Relaxed crystal structures

Zn3BeSe4 (P-43m), relaxed in HSE06:
{"group": "P-43m", "cell": {"a": 5.561}, "sites": [["Zn", "3c", 0, 0.5, 0.5], ["Be", "1a", 0, 0, 0], ["Se", "4e", 0.2355, 0.2355, 0.2355]]}

MgZn3Se4 (I-42m), relaxed in HSE06:
{"group": "I-42m", "cell": {"a": 5.767, "c": 11.521}, "sites": [["Mg", "2a", 0, 0, 0], ["Zn", "2b", 0, 0, 0.5], ["Zn", "4d", 0, 0.5, 0.25], ["Se", "8i", 0.257, 0.257, 0.1279]]}

Cu3SbSe4 (I-42m), relaxed in HSE06:
{"group": "I-42m", "cell": {"a": 5.691, "c": 11.335}, "sites": [["Sb", "2a", 0, 0, 0], ["Cu", "2b", 0, 0, 0.5], ["Cu", "4d", 0, 0.5, 0.25], ["Se", "8i", 0.2566, 0.2566, 0.1306]]}

Cu3TaSe4 (P-43m), relaxed in HSE06:
{"group": "P-43m", "cell": {"a": 5.749}, "sites": [["Ta", "1a", 0, 0, 0], ["Cu", "3d", 0.5, 0, 0], ["Se", "4e", 0.2441, 0.2441, 0.2441]]}

Tl3TaSe4 (I-43m), relaxed in HSE06:
{"group": "I-43m", "cell": {"a": 8.021}, "sites": [["Ta", "2a", 0, 0, 0], ["Tl", "6b", 0, 0.5, 0.5], ["Se", "8c", 0.1725, 0.1725, 0.1725]]}

Mg3BeSe4 (P-43m), relaxed in HSE06:
{"group": "P-43m", "cell": {"a": 5.752}, "sites": [["Mg", "3c", 0, 0.5, 0.5], ["Be", "1a", 0, 0, 0], ["Se", "4e", 0.2293, 0.2293, 0.2293]]}

Ca3MgSe4 (I4/mmm), relaxed in HSE06:
{"group": "I4/mmm", "cell": {"a": 5.857, "c": 11.606}, "sites": [["Mg", "2a", 0, 0, 0], ["Ca", "2b", 0, 0, 0.5], ["Ca", "4d", 0, 0.5, 0.25], ["Se", "4c", 0, 0.5, 0], ["Se", "4e", 0, 0, 0.2375]]}
